Relaxed structures: P-4m2 AlInAs2(100) [zincblende (110)] on I4/mmm Rb2CaH4(001)

5 cells of AlInAs2(100) on 6 of Rb2CaH4(001), with [02-1] along [2-10]; the film is strained by +1.4% and −3.7% in the plane and +0.4% along its normal. The learned potential PET-MAD placed the film on the substrate, for up to three pairs of terminations. DFT then relaxed up to 6 Å on each side of the interface, with the rest of the substrate held and the rest of the film rigid, and the same atoms of each slab alone.

The interface (30 Al, 60 As, 18 Ca, 72 H, 30 In and 36 Rb atoms), relaxed in r2SCAN+rVV10:
246
Lattice="4.459 8.918 0 -8.918 8.918 0 0 0 60.48" pbc="T T F"
H 0 4.451 7.439
H -4.459 8.91 7.439
H 0 8.91 7.439
H -4.459 13.369 7.439
H 0 13.369 7.439
H -4.459 17.828 7.439
Rb -2.229 6.684 7.535
Rb 2.23 6.683 7.535
Rb -6.688 11.143 7.535
Rb -2.229 11.142 7.535
Rb 2.23 11.143 7.535
Rb -2.23 15.601 7.535
Ca -0.001 0.001 9.731
Ca -4.46 4.46 9.731
H -2.232 4.461 9.749
Ca -0.001 4.46 9.731
H 2.227 4.461 9.749
H -6.691 8.92 9.749
Ca -4.46 8.919 9.731
H -2.232 8.92 9.749
Ca -0.001 8.919 9.731
H 2.227 8.92 9.749
Ca -4.46 13.378 9.731
H -2.232 13.379 9.749
H 0.003 2.231 9.752
H -4.456 6.69 9.752
H 0.003 6.69 9.752
H -4.456 11.149 9.752
H 0.003 11.149 9.752
H -4.456 15.608 9.752
Rb -2.23 2.23 11.905
Rb -6.689 6.689 11.905
Rb -2.229 6.688 11.905
Rb 2.229 6.689 11.905
Rb -6.689 11.148 11.905
Rb -2.23 11.148 11.905
H 0 0 12.029
H -4.459 4.459 12.029
H 0 4.459 12.029
H -4.459 8.918 12.029
H 0 8.918 12.029
H -4.459 13.377 12.029
H -2.229 2.229 14.781
H -6.689 6.689 14.781
H -2.229 6.688 14.781
H 2.229 6.689 14.781
H -6.689 11.148 14.781
H -2.23 11.148 14.781
Rb 0 0 14.905
Rb -4.459 4.459 14.905
Rb 0 4.459 14.905
Rb -4.459 8.918 14.905
Rb 0 8.918 14.905
Rb -4.459 13.377 14.905
Ca -2.23 2.23 17.083
H 0 2.229 17.083
H -2.229 4.459 17.083
H 2.229 4.459 17.083
Ca -6.689 6.689 17.083
H -4.459 6.689 17.083
Ca -2.229 6.688 17.083
H 0 6.689 17.083
Ca 2.229 6.689 17.083
H -6.689 8.918 17.083
H -2.229 8.918 17.083
H 2.229 8.918 17.083
Ca -6.689 11.148 17.083
H -4.459 11.148 17.083
Ca -2.23 11.148 17.083
H 0 11.148 17.083
H -2.23 13.377 17.083
H -4.459 15.607 17.083
Rb 0 0 19.262
Rb -4.459 4.459 19.262
Rb 0 4.459 19.262
Rb -4.459 8.918 19.262
Rb 0 8.918 19.262
Rb -4.459 13.377 19.262
H -2.23 2.23 19.385
H -6.689 6.689 19.385
H -2.229 6.688 19.385
H 2.229 6.689 19.385
H -6.689 11.148 19.385
H -2.23 11.148 19.385
H 0 0 22.138
H -4.459 4.459 22.138
H 0 4.459 22.138
H -4.459 8.918 22.138
H 0 8.918 22.138
H -4.459 13.377 22.138
Rb -2.229 2.229 22.261
Rb -6.689 6.689 22.261
Rb -2.229 6.688 22.261
Rb 2.229 6.689 22.261
Rb -6.689 11.148 22.261
Rb -2.23 11.148 22.261
H -4.431 15.627 24.208
H -2.205 4.497 24.318
Ca -0.037 8.94 24.344
H -0.001 11.111 24.314
H -6.69 13.342 24.283
H -0.025 2.228 24.422
Ca 0.036 4.47 24.441
Ca -4.434 8.941 24.361
Ca 4.434 8.908 24.436
Ca 0.012 13.338 24.443
Ca -4.488 13.411 24.412
H -2.231 13.427 24.443
H -2.237 8.797 24.51
H -6.643 8.936 24.522
H -4.477 6.729 24.575
H 0.002 6.743 24.567
H 2.156 8.954 24.583
H -4.447 11.13 24.606
H -4.229 4.285 26.626
H -4.532 13.749 26.576
Rb -2.391 15.696 26.636
H -4.467 17.705 26.632
H 0.076 4.446 26.702
Rb -2.244 6.355 26.708
Rb -2.003 2.22 26.805
Rb -6.804 11.157 26.887
Rb 2.339 6.61 27.075
Rb -2.401 12.167 27.317
H -1.805 9.873 28.182
H -5.293 8.671 28.253
As 1.132 8.931 29.732
As 0.149 1.83 29.798
As -5.215 12.584 29.756
As -1.567 14.396 29.786
As -2.497 7.056 29.9
In -4.95 7.867 29.858
In -1.429 9.386 29.869
In -3.994 14.732 30.434
In 1.263 4.028 30.454
In 2.178 11.119 30.525
As -2.209 11.069 31.806
Al 1.579 7.948 31.93
As -5.764 9.312 31.903
Al -4.63 11.47 31.907
Al -1.13 13.27 31.916
Al -2.024 6.166 32.044
Al -8.162 9.711 31.952
As -4.923 16.507 32.03
As -3.169 4.005 32.08
As 0.404 5.812 32.056
In -5.107 7.93 34.025
In -1.556 9.757 33.987
As -5.204 12.645 34.034
As -1.656 14.441 34.047
As 0.126 1.961 34.053
In -2.415 2.523 34.116
In 1.187 4.337 34.098
As -2.577 7.359 34.111
As 0.971 9.084 34.051
In -4.181 15.036 34.094
As -3.124 3.981 36.137
As 0.443 5.765 36.137
Al -1.969 6.13 36.137
Al 1.599 7.914 36.137
As -5.8 9.332 36.137
Al -8.211 9.698 36.137
As -2.233 11.116 36.137
Al -4.644 11.481 36.137
Al -1.077 13.265 36.137
As -4.908 16.467 36.137
As 0.113 1.974 38.213
In -2.416 2.567 38.214
In 1.152 4.351 38.214
As -2.562 7.324 38.213
In -5.091 7.918 38.214
As 1.005 9.108 38.213
In -1.524 9.702 38.214
As -5.238 12.675 38.213
As -1.67 14.459 38.213
In -4.199 15.053 38.214
As -3.124 3.981 40.291
As 0.443 5.765 40.291
Al -1.969 6.13 40.291
Al 1.599 7.914 40.291
As -5.8 9.332 40.291
Al -8.211 9.698 40.291
As -2.233 11.116 40.291
Al -4.644 11.481 40.291
Al -1.077 13.265 40.291
As -4.908 16.467 40.291
As 0.113 1.974 42.368
In -2.416 2.567 42.368
In 1.152 4.351 42.368
As -2.562 7.324 42.368
In -5.091 7.918 42.368
As 1.005 9.108 42.368
In -1.524 9.702 42.368
As -5.238 12.675 42.368
As -1.67 14.459 42.368
In -4.199 15.053 42.368
As -3.124 3.981 44.445
As 0.443 5.765 44.445
Al -1.969 6.13 44.445
Al 1.599 7.914 44.445
As -5.8 9.332 44.445
Al -8.211 9.698 44.445
As -2.233 11.116 44.445
Al -4.644 11.481 44.445
Al -1.077 13.265 44.445
As -4.908 16.467 44.445
As 0.113 1.974 46.522
In -2.416 2.567 46.523
In 1.152 4.351 46.523
As -2.562 7.324 46.522
In -5.091 7.918 46.523
As 1.005 9.108 46.522
In -1.524 9.702 46.523
As -5.238 12.675 46.522
As -1.67 14.459 46.522
In -4.199 15.053 46.523
As -3.11 3.959 48.629
As 0.457 5.743 48.629
Al -1.959 6.116 48.569
Al 1.608 7.899 48.569
As -5.785 9.31 48.629
Al -8.201 9.683 48.569
As -2.218 11.094 48.629
Al -4.634 11.467 48.569
Al -1.067 13.25 48.569
As -4.894 16.445 48.629
As 0.104 1.993 50.613
As -2.571 7.344 50.613
As 0.996 9.128 50.613
As -5.246 12.695 50.613
As -1.679 14.479 50.613
In -2.429 2.6 50.809
In 1.138 4.383 50.809
In -5.105 7.951 50.809
In -1.538 9.734 50.809
In -4.213 15.085 50.809
Al -1.782 5.766 52.276
Al 1.785 7.549 52.276
Al -8.025 9.333 52.276
Al -4.458 11.117 52.276
Al -0.891 12.9 52.276
As -3.064 3.869 53.046
As 0.503 5.652 53.046
As -5.739 9.22 53.046
As -2.172 11.003 53.046
As -4.848 16.354 53.046

The strained slab of P-4m2 AlInAs2(100) [zincblende (110)] alone (30 Al, 60 As and 30 In atoms), relaxed in r2SCAN+rVV10:
120
Lattice="4.459 8.918 0 -8.918 8.918 0 0 0 38.4" pbc="T T F"
As 0.206 1.784 7.54
As -2.467 7.137 7.538
As 1.099 8.918 7.541
As -5.142 12.484 7.537
As -1.576 14.27 7.54
In 1.348 3.963 8.217
In -4.895 7.534 8.216
In -1.327 9.317 8.218
In 2.238 11.098 8.217
In -4.003 14.665 8.217
Al -1.972 6.145 9.731
Al 1.597 7.927 9.732
Al -8.214 9.712 9.732
Al -4.648 11.496 9.731
Al -1.08 13.281 9.732
As -3.125 3.992 9.805
As 0.443 5.776 9.806
As -5.8 9.343 9.806
As -2.234 11.128 9.807
As -4.907 16.477 9.806
As 0.125 1.957 11.864
In -2.411 2.566 11.903
In 1.157 4.35 11.903
As -2.55 7.308 11.863
In -5.086 7.918 11.903
As 1.016 9.091 11.863
In -1.519 9.701 11.903
As -5.225 12.66 11.863
As -1.659 14.443 11.864
In -4.193 15.053 11.903
As -3.127 3.993 13.953
As 0.44 5.777 13.953
Al -1.972 6.142 13.953
Al 1.596 7.926 13.953
As -5.803 9.344 13.953
Al -8.214 9.71 13.953
As -2.235 11.128 13.953
Al -4.647 11.493 13.953
Al -1.08 13.277 13.953
As -4.911 16.479 13.953
As 0.11 1.986 16.03
In -2.418 2.579 16.03
In 1.149 4.363 16.03
As -2.565 7.336 16.03
In -5.094 7.93 16.03
As 1.002 9.12 16.03
In -1.527 9.713 16.03
As -5.24 12.687 16.03
As -1.673 14.471 16.03
In -4.202 15.064 16.03
As -3.127 3.993 18.107
As 0.44 5.777 18.107
Al -1.972 6.142 18.107
Al 1.596 7.926 18.107
As -5.803 9.344 18.107
Al -8.214 9.71 18.107
As -2.235 11.128 18.107
Al -4.647 11.493 18.107
Al -1.08 13.277 18.107
As -4.911 16.479 18.107
As 0.11 1.986 20.184
In -2.418 2.579 20.185
In 1.149 4.363 20.185
As -2.565 7.336 20.184
In -5.094 7.93 20.185
As 1.002 9.12 20.184
In -1.527 9.713 20.185
As -5.24 12.687 20.184
As -1.673 14.471 20.184
In -4.202 15.064 20.185
As -3.127 3.993 22.262
As 0.44 5.777 22.262
Al -1.972 6.142 22.261
Al 1.596 7.926 22.261
As -5.803 9.344 22.262
Al -8.214 9.71 22.261
As -2.235 11.128 22.262
Al -4.647 11.493 22.261
Al -1.08 13.277 22.261
As -4.911 16.479 22.262
As 0.11 1.986 24.338
In -2.418 2.579 24.339
In 1.149 4.363 24.339
As -2.565 7.336 24.338
In -5.094 7.93 24.339
As 1.002 9.12 24.338
In -1.527 9.713 24.339
As -5.24 12.687 24.338
As -1.673 14.471 24.338
In -4.202 15.064 24.339
As -3.113 3.971 26.445
As 0.455 5.755 26.445
Al -1.962 6.128 26.385
Al 1.606 7.911 26.385
As -5.788 9.322 26.445
Al -8.204 9.695 26.385
As -2.221 11.106 26.445
Al -4.637 11.478 26.385
Al -1.07 13.262 26.385
As -4.896 16.457 26.445
As 0.102 2.005 28.429
As -2.574 7.356 28.429
As 0.993 9.14 28.429
As -5.249 12.707 28.429
As -1.682 14.49 28.429
In -2.432 2.612 28.625
In 1.135 4.395 28.625
In -5.108 7.963 28.625
In -1.54 9.746 28.625
In -4.216 15.097 28.625
Al -1.785 5.778 30.092
Al 1.782 7.561 30.092
Al -8.028 9.345 30.092
Al -4.46 11.129 30.092
Al -0.893 12.912 30.092
As -3.067 3.881 30.863
As 0.501 5.664 30.863
As -5.742 9.231 30.863
As -2.175 11.015 30.863
As -4.85 16.366 30.863

The interface (30 Al, 60 As, 18 Ca, 72 H, 30 In and 36 Rb atoms), relaxed in r2SCAN+rVV10:
246
Lattice="4.459 8.918 0 -8.918 8.918 0 0 0 60.48" pbc="T T F"
H 0 4.451 7.401
H -4.459 8.91 7.401
H 0 8.91 7.401
H -4.459 13.369 7.401
H 0 13.369 7.401
H -4.459 17.828 7.401
Rb -2.229 6.684 7.497
Rb 2.23 6.683 7.497
Rb -6.688 11.143 7.497
Rb -2.229 11.142 7.497
Rb 2.23 11.143 7.497
Rb -2.23 15.601 7.497
Ca -0.001 0.001 9.693
H 0.003 2.231 9.713
Ca -4.46 4.46 9.693
H -2.232 4.461 9.71
Ca -0.001 4.46 9.693
H 2.227 4.461 9.71
H -4.456 6.69 9.713
H 0.003 6.69 9.713
H -6.691 8.92 9.71
Ca -4.46 8.919 9.693
H -2.232 8.92 9.71
Ca -0.001 8.919 9.693
H 2.227 8.92 9.71
H -4.456 11.149 9.713
H 0.003 11.149 9.713
Ca -4.46 13.378 9.693
H -2.232 13.379 9.71
H -4.456 15.608 9.713
Rb -2.23 2.23 11.867
Rb -6.689 6.689 11.867
Rb -2.229 6.688 11.867
Rb 2.229 6.689 11.867
Rb -6.689 11.148 11.867
Rb -2.23 11.148 11.867
H 0 0 11.99
H -4.459 4.459 11.99
H 0 4.459 11.99
H -4.459 8.918 11.99
H 0 8.918 11.99
H -4.459 13.377 11.99
H -2.229 2.229 14.743
H -6.689 6.689 14.743
H -2.229 6.688 14.743
H 2.229 6.689 14.743
H -6.689 11.148 14.743
H -2.23 11.148 14.743
Rb 0 0 14.866
Rb -4.459 4.459 14.866
Rb 0 4.459 14.866
Rb -4.459 8.918 14.866
Rb 0 8.918 14.866
Rb -4.459 13.377 14.866
Ca -2.23 2.23 17.045
H 0 2.229 17.045
H -2.229 4.459 17.045
H 2.229 4.459 17.045
Ca -6.689 6.689 17.045
H -4.459 6.689 17.045
Ca -2.229 6.688 17.045
H 0 6.689 17.045
Ca 2.229 6.689 17.045
H -6.689 8.918 17.045
H -2.229 8.918 17.045
H 2.229 8.918 17.045
Ca -6.689 11.148 17.045
H -4.459 11.148 17.045
Ca -2.23 11.148 17.045
H 0 11.148 17.045
H -2.23 13.377 17.045
H -4.459 15.607 17.045
Rb 0 0 19.223
Rb -4.459 4.459 19.223
Rb 0 4.459 19.223
Rb -4.459 8.918 19.223
Rb 0 8.918 19.223
Rb -4.459 13.377 19.223
H -2.23 2.23 19.347
H -6.689 6.689 19.347
H -2.229 6.688 19.347
H 2.229 6.689 19.347
H -6.689 11.148 19.347
H -2.23 11.148 19.347
H 0 0 22.099
H -4.459 4.459 22.099
H 0 4.459 22.099
H -4.459 8.918 22.099
H 0 8.918 22.099
H -4.459 13.377 22.099
Rb -2.229 2.229 22.223
Rb -6.689 6.689 22.223
Rb -2.229 6.688 22.223
Rb 2.229 6.689 22.223
Rb -6.689 11.148 22.223
Rb -2.23 11.148 22.223
Ca -4.447 8.937 24.276
H 0.008 11.169 24.316
H -6.684 13.329 24.347
H -4.427 15.603 24.3
H -0.01 2.227 24.417
Ca -4.435 4.467 24.424
H -2.211 4.502 24.352
Ca 0.02 4.462 24.393
H 0.013 6.695 24.372
H -2.282 8.823 24.371
Ca -0.044 8.941 24.399
H 2.205 8.927 24.379
Ca 4.438 8.914 24.394
Ca -4.472 13.368 24.424
H -2.22 13.404 24.435
H -6.65 8.938 24.521
H -4.498 6.75 24.588
H -4.427 11.102 24.638
H 4.397 8.826 26.634
H -0.093 8.951 26.62
Rb 2.2 11.024 26.631
H -4.418 13.55 26.638
Rb -2.405 15.637 26.561
H -4.316 4.384 26.678
H 0.063 4.524 26.688
Rb -2.028 6.514 26.675
Rb 2.197 6.75 26.741
Rb -6.965 11.213 26.889
Rb -2.127 11.683 27.105
H -5.977 8.951 28.767
As -0.418 2.37 29.792
As -3.082 7.734 29.772
As 0.523 9.478 29.763
As -5.773 13.047 29.762
As -2.159 14.779 29.815
Al -5.522 8.09 30.076
Al -4.437 14.914 30.529
Al 0.865 4.267 30.559
Al -1.765 9.558 30.582
Al 1.771 11.37 30.619
In 0.279 1.058 32.007
In -2.464 6.459 31.981
In 1.151 8.214 32.033
In -5.145 11.734 32.011
In -1.549 13.569 32.039
As -6.131 9.339 32.128
As -3.479 4.068 32.222
As 0.069 5.848 32.205
As 3.673 7.596 32.174
As -2.587 11.178 32.194
As -0.437 2.43 34.165
Al 0.707 4.597 34.244
As -3.124 7.789 34.174
Al -5.542 8.181 34.216
As 0.447 9.582 34.183
Al -1.978 9.947 34.245
As -5.793 13.135 34.169
As -2.23 14.934 34.189
Al -4.647 15.297 34.243
Al 1.608 11.738 34.255
In 0.248 1.049 36.29
As -3.465 4.023 36.289
As 0.102 5.806 36.289
In -2.427 6.4 36.29
As 3.669 7.59 36.289
In 1.14 8.184 36.29
As -6.141 9.374 36.289
As -2.574 11.157 36.289
In -5.102 11.751 36.29
In -1.535 13.534 36.29
As -0.461 2.463 38.366
Al 0.695 4.612 38.366
As -3.136 7.814 38.366
Al -5.547 8.18 38.366
As 0.431 9.598 38.366
Al -1.98 9.963 38.366
Al 1.587 11.747 38.366
As -5.811 13.165 38.366
As -2.244 14.949 38.366
Al -4.655 15.314 38.366
In 0.248 1.049 40.444
As -3.465 4.023 40.443
As 0.102 5.806 40.443
In -2.427 6.4 40.444
As 3.669 7.59 40.443
In 1.14 8.184 40.444
As -6.141 9.374 40.443
As -2.574 11.157 40.443
In -5.102 11.751 40.444
In -1.535 13.534 40.444
As -0.461 2.463 42.521
Al 0.695 4.612 42.52
As -3.136 7.814 42.521
Al -5.547 8.18 42.52
As 0.431 9.598 42.521
Al -1.98 9.963 42.52
Al 1.587 11.747 42.52
As -5.811 13.165 42.521
As -2.244 14.949 42.521
Al -4.655 15.314 42.52
In 0.248 1.049 44.598
As -3.465 4.023 44.597
As 0.102 5.806 44.597
In -2.427 6.4 44.598
As 3.669 7.59 44.597
In 1.14 8.184 44.598
As -6.141 9.374 44.597
As -2.574 11.157 44.597
In -5.102 11.751 44.598
In -1.535 13.534 44.598
As -0.461 2.463 46.675
Al 0.695 4.612 46.675
As -3.136 7.814 46.675
Al -5.547 8.18 46.675
As 0.431 9.598 46.675
Al -1.98 9.963 46.675
Al 1.587 11.747 46.675
As -5.811 13.165 46.675
As -2.244 14.949 46.675
Al -4.655 15.314 46.675
In 0.256 1.037 48.725
In -2.419 6.387 48.725
In 1.148 8.171 48.725
In -5.095 11.738 48.725
In -1.527 13.522 48.725
As -3.451 3.995 48.764
As 0.116 5.779 48.764
As 3.683 7.562 48.764
As -6.126 9.346 48.764
As -2.559 11.129 48.764
As -0.458 2.463 50.822
As -3.133 7.814 50.822
As 0.434 9.598 50.822
As -5.809 13.165 50.822
As -2.241 14.948 50.822
Al 0.695 4.616 50.897
Al -5.547 8.184 50.897
Al -1.98 9.967 50.897
Al 1.587 11.751 50.897
Al -4.655 15.318 50.897
In -2.229 6.003 52.41
In 1.338 7.786 52.41
In -8.472 9.57 52.41
In -4.904 11.354 52.41
In -1.337 13.137 52.41
As -3.368 3.822 53.09
As 0.199 5.606 53.09
As -6.044 9.173 53.09
As -2.476 10.957 53.09
As -5.152 16.308 53.09

The strained slab of P-4m2 AlInAs2(100) [zincblende (110)] alone (30 Al, 60 As and 30 In atoms), relaxed in r2SCAN+rVV10:
120
Lattice="4.459 8.918 0 -8.918 8.918 0 0 0 38.4" pbc="T T F"
As -0.39 2.338 7.523
As -3.066 7.689 7.523
As 0.502 9.472 7.523
As -5.741 13.039 7.523
As -2.174 14.823 7.523
Al 0.892 4.232 8.315
Al -5.351 7.799 8.315
Al -1.783 9.583 8.315
Al 1.784 11.367 8.315
Al -4.459 14.934 8.315
In 0.241 1.074 9.768
In -2.434 6.425 9.768
In 1.133 8.208 9.768
In -5.11 11.776 9.768
In -1.542 13.559 9.768
As -3.472 4.041 9.965
As 0.095 5.824 9.965
As 3.663 7.608 9.965
As -6.147 9.391 9.965
As -2.58 11.175 9.965
As -0.437 2.431 11.946
As -3.112 7.782 11.946
As 0.455 9.565 11.946
As -5.788 13.133 11.946
As -2.221 14.916 11.946
Al 0.711 4.593 12.017
Al -5.531 8.161 12.017
Al -1.964 9.944 12.017
Al 1.603 11.728 12.017
Al -4.639 15.295 12.017
In 0.255 1.043 14.062
As -3.459 4.017 14.061
As 0.108 5.8 14.061
In -2.421 6.394 14.062
As 3.675 7.584 14.061
In 1.146 8.178 14.062
As -6.135 9.368 14.061
As -2.567 11.151 14.061
In -5.096 11.745 14.062
In -1.529 13.528 14.062
As -0.454 2.457 16.139
Al 0.701 4.606 16.139
As -3.13 7.808 16.139
Al -5.541 8.174 16.139
As 0.437 9.592 16.139
Al -1.974 9.957 16.139
Al 1.593 11.741 16.139
As -5.805 13.159 16.139
As -2.238 14.943 16.139
Al -4.649 15.308 16.139
In 0.255 1.043 18.216
As -3.459 4.017 18.215
As 0.108 5.8 18.215
In -2.421 6.394 18.216
As 3.675 7.584 18.215
In 1.146 8.178 18.216
As -6.135 9.368 18.215
As -2.567 11.151 18.215
In -5.096 11.745 18.216
In -1.529 13.528 18.216
As -0.454 2.457 20.293
Al 0.701 4.606 20.293
As -3.13 7.808 20.293
Al -5.541 8.174 20.293
As 0.437 9.592 20.293
Al -1.974 9.957 20.293
Al 1.593 11.741 20.293
As -5.805 13.159 20.293
As -2.238 14.943 20.293
Al -4.649 15.308 20.293
In 0.255 1.043 22.371
As -3.459 4.017 22.369
As 0.108 5.8 22.369
In -2.421 6.394 22.371
As 3.675 7.584 22.369
In 1.146 8.178 22.371
As -6.135 9.368 22.369
As -2.567 11.151 22.369
In -5.096 11.745 22.371
In -1.529 13.528 22.371
As -0.454 2.457 24.447
Al 0.701 4.606 24.447
As -3.13 7.808 24.447
Al -5.541 8.174 24.447
As 0.437 9.592 24.447
Al -1.974 9.957 24.447
Al 1.593 11.741 24.447
As -5.805 13.159 24.447
As -2.238 14.943 24.447
Al -4.649 15.308 24.447
In 0.263 1.03 26.497
As -3.445 3.989 26.537
As 0.122 5.772 26.537
In -2.413 6.381 26.497
As 3.69 7.556 26.537
In 1.154 8.165 26.497
As -6.12 9.34 26.537
As -2.553 11.123 26.537
In -5.088 11.732 26.497
In -1.521 13.516 26.497
As -0.452 2.457 28.594
As -3.127 7.808 28.594
As 0.44 9.591 28.594
As -5.802 13.159 28.594
As -2.235 14.942 28.594
Al 0.702 4.61 28.67
Al -5.541 8.178 28.67
Al -1.974 9.961 28.67
Al 1.593 11.745 28.67
Al -4.649 15.312 28.67
In -2.223 5.997 30.183
In 1.345 7.78 30.183
In -8.465 9.564 30.183
In -4.898 11.348 30.183
In -1.331 13.131 30.183
As -3.362 3.816 30.862
As 0.205 5.6 30.862
As -6.037 9.167 30.862
As -2.47 10.95 30.862
As -5.146 16.301 30.862
